Relaxed crystal structures

Dy4OsIn (F-43m), relaxed in r2SCAN:
{"group": "F-43m", "cell": {"a": 13.581}, "sites": [["Dy", "16e", 0.0974, 0.0974, 0.0974], ["Dy", "24f", 0.3055, 0, 0], ["Dy", "24g", 0.5572, 0.25, 0.25], ["Os", "16e", 0.888, 0.888, 0.888], ["In", "16e", 0.3324, 0.3324, 0.3324]]}

Dy4IrAl (F-43m), relaxed in r2SCAN:
{"group": "F-43m", "cell": {"a": 13.437}, "sites": [["Dy", "16e", 0.1009, 0.1009, 0.1009], ["Dy", "24f", 0.3113, 0, 0], ["Dy", "24g", 0.556, 0.25, 0.25], ["Ir", "16e", 0.8912, 0.8912, 0.8912], ["Al", "16e", 0.3273, 0.3273, 0.3273]]}

Dy5Zr3Ir2Al2 (F-43m), relaxed in r2SCAN:
{"group": "F-43m", "cell": {"a": 13.139}, "sites": [["Dy", "16e", 0.1015, 0.1015, 0.1015], ["Zr", "24f", 0.3248, 0, 0], ["Dy", "24g", 0.5502, 0.25, 0.25], ["Ir", "16e", 0.89, 0.89, 0.89], ["Al", "16e", 0.3311, 0.3311, 0.3311]]}

Dy5Y3Pt2Al2 (F-43m), relaxed in r2SCAN:
{"group": "F-43m", "cell": {"a": 13.556}, "sites": [["Dy", "16e", 0.1035, 0.1035, 0.1035], ["Y", "24f", 0.3125, 0, 0], ["Dy", "24g", 0.5575, 0.25, 0.25], ["Pt", "16e", 0.8934, 0.8934, 0.8934], ["Al", "16e", 0.3278, 0.3278, 0.3278]]}

Dy5Lu3Ir2Al2 (F-43m), relaxed in r2SCAN:
{"group": "F-43m", "cell": {"a": 13.334}, "sites": [["Dy", "16e", 0.1017, 0.1017, 0.1017], ["Lu", "24f", 0.3135, 0, 0], ["Dy", "24g", 0.5549, 0.25, 0.25], ["Ir", "16e", 0.8914, 0.8914, 0.8914], ["Al", "16e", 0.3289, 0.3289, 0.3289]]}

Dy5Lu3Os2Al2 (F-43m), relaxed in r2SCAN:
{"group": "F-43m", "cell": {"a": 13.321}, "sites": [["Dy", "16e", 0.1002, 0.1002, 0.1002], ["Lu", "24f", 0.3099, 0, 0], ["Dy", "24g", 0.5532, 0.25, 0.25], ["Os", "16e", 0.8879, 0.8879, 0.8879], ["Al", "16e", 0.3282, 0.3282, 0.3282]]}

Dy5Lu3Ir2In2 (F-43m), relaxed in r2SCAN:
{"group": "F-43m", "cell": {"a": 13.494}, "sites": [["Dy", "16e", 0.0993, 0.0993, 0.0993], ["Lu", "24f", 0.3119, 0, 0], ["Dy", "24g", 0.5578, 0.25, 0.25], ["Ir", "16e", 0.8911, 0.8911, 0.8911], ["In", "16e", 0.334, 0.334, 0.334]]}

Dy5Lu3Ir2In2 (F-43m), relaxed in PBEsol:
{"group": "F-43m", "cell": {"a": 13.351}, "sites": [["Dy", "16e", 0.0999, 0.0999, 0.0999], ["Lu", "24f", 0.3118, 0, 0], ["Dy", "24g", 0.558, 0.25, 0.25], ["Ir", "16e", 0.8916, 0.8916, 0.8916], ["In", "16e", 0.3337, 0.3337, 0.3337]]}

Dy5Lu3Ru2Sn2 (F-43m), relaxed in r2SCAN:
{"group": "F-43m", "cell": {"a": 13.46}, "sites": [["Dy", "16e", 0.0999, 0.0999, 0.0999], ["Lu", "24f", 0.3085, 0, 0], ["Dy", "24g", 0.5561, 0.25, 0.25], ["Ru", "16e", 0.8898, 0.8898, 0.8898], ["Sn", "16e", 0.3393, 0.3393, 0.3393]]}

Dy5Lu3Mg2Ir2 (F-43m), relaxed in r2SCAN:
{"group": "F-43m", "cell": {"a": 13.592}, "sites": [["Dy", "16e", 0.0962, 0.0962, 0.0962], ["Lu", "24f", 0.3156, 0, 0], ["Dy", "24g", 0.5603, 0.25, 0.25], ["Ir", "16e", 0.8907, 0.8907, 0.8907], ["Mg", "16e", 0.3298, 0.3298, 0.3298]]}

Dy5Lu3Ir2Ga2 (F-43m), relaxed in r2SCAN:
{"group": "F-43m", "cell": {"a": 13.269}, "sites": [["Dy", "16e", 0.1042, 0.1042, 0.1042], ["Lu", "24f", 0.3129, 0, 0], ["Dy", "24g", 0.5544, 0.25, 0.25], ["Ir", "16e", 0.8922, 0.8922, 0.8922], ["Ga", "16e", 0.3345, 0.3345, 0.3345]]}

Dy5Sc3Ir2In2 (F-43m), relaxed in PBEsol:
{"group": "F-43m", "cell": {"a": 13.205}, "sites": [["Dy", "16e", 0.1008, 0.1008, 0.1008], ["Sc", "24f", 0.3143, 0, 0], ["Dy", "24g", 0.5561, 0.25, 0.25], ["Ir", "16e", 0.8915, 0.8915, 0.8915], ["In", "16e", 0.3366, 0.3366, 0.3366]]}

Dy5Tm3Ir2In2 (F-43m), relaxed in r2SCAN:
{"group": "F-43m", "cell": {"a": 13.531}, "sites": [["Dy", "16e", 0.0991, 0.0991, 0.0991], ["Tm", "24f", 0.3106, 0, 0], ["Dy", "24g", 0.5582, 0.25, 0.25], ["Ir", "16e", 0.8911, 0.8911, 0.8911], ["In", "16e", 0.3337, 0.3337, 0.3337]]}
